Relaxed crystal structures

Pb3(PO4)2 (C2/c), relaxed in r2SCANh:
{"group": "C2/c", "cell": {"a": 13.79, "b": 5.859, "c": 9.381, "beta": 101.47}, "sites": [["Pb", "4e", 0, 0.3047, 0.25], ["Pb", "8f", 0.3194, 0.326, 0.3487], ["P", "8f", 0.599, 0.2527, 0.4428], ["O", "8f", 0.6439, 0.0435, 0.3819], ["O", "8f", 0.6278, 0.4687, 0.3648], ["O", "8f", 0.64, 0.284, 0.6077], ["O", "8f", 0.4863, 0.2249, 0.419]]}

Pb3(AsO4)2 (C2/c), relaxed in r2SCANh:
{"group": "C2/c", "cell": {"a": 13.819, "b": 6.188, "c": 9.549, "beta": 101.63}, "sites": [["Pb", "4e", 0, 0.279, 0.25], ["Pb", "8f", 0.3115, 0.3356, 0.3445], ["As", "8f", 0.5982, 0.2502, 0.4432], ["O", "8f", 0.6377, 0.0328, 0.3659], ["O", "8f", 0.6289, 0.469, 0.3531], ["O", "8f", 0.6528, 0.2863, 0.6173], ["O", "8f", 0.4767, 0.238, 0.4405]]}

Pb3(PO4)2 (P3), relaxed in r2SCANh:
{"group": "P3", "cell": {"a": 9.817, "c": 7.203}, "sites": [["Pb", "1b", "1/3", "2/3", 0.01], ["Pb", "1b", "1/3", "2/3", 0.5072], ["Pb", "1c", "2/3", "1/3", -0.0001], ["Pb", "3d", 0.26, 0.0063, 0.2724], ["Pb", "3d", 0.7523, 0.0136, 0.757], ["P", "3d", 0.3978, 0.3799, 0.2648], ["P", "3d", 0.6052, 0.623, 0.7638], ["O", "3d", 0.3212, 0.4851, 0.2618], ["O", "3d", 0.6964, 0.5353, 0.7755], ["O", "3d", 0.5771, 0.4842, 0.2782], ["O", "3d", 0.4253, 0.5075, 0.7462], ["O", "3d", 0.3588, 0.2793, 0.0879], ["O", "3d", 0.3284, 0.2627, 0.4267], ["O", "3d", 0.6311, 0.7254, 0.9367], ["O", "3d", 0.6553, 0.7332, 0.5933]]}

Pb3(PO4)2 (C2/c), relaxed in r2SCANh:
{"group": "C2/c", "cell": {"a": 11.052, "b": 8.774, "c": 8.906, "beta": 113.46}, "sites": [["Pb", "4e", 0, 0.0875, 0.25], ["Pb", "8f", 0.1476, 0.4542, 0.9395], ["P", "8f", 0.2146, 0.202, 0.6987], ["O", "8f", 0.1333, 0.3012, 0.2378], ["O", "8f", 0.1608, 0.082, 0.5606], ["O", "8f", 0.1588, 0.3608, 0.6416], ["O", "8f", 0.1757, 0.1569, 0.8417]]}

BaPbO2 (C2/c), relaxed in r2SCANh:
{"group": "C2/c", "cell": {"a": 7.961, "b": 7.798, "c": 6.379, "beta": 126.48}, "sites": [["Pb", "4e", 0, 0.117, 0.25], ["Ba", "4e", 0, 0.634, 0.25], ["O", "8f", 0.2067, 0.9305, 0.2546]]}
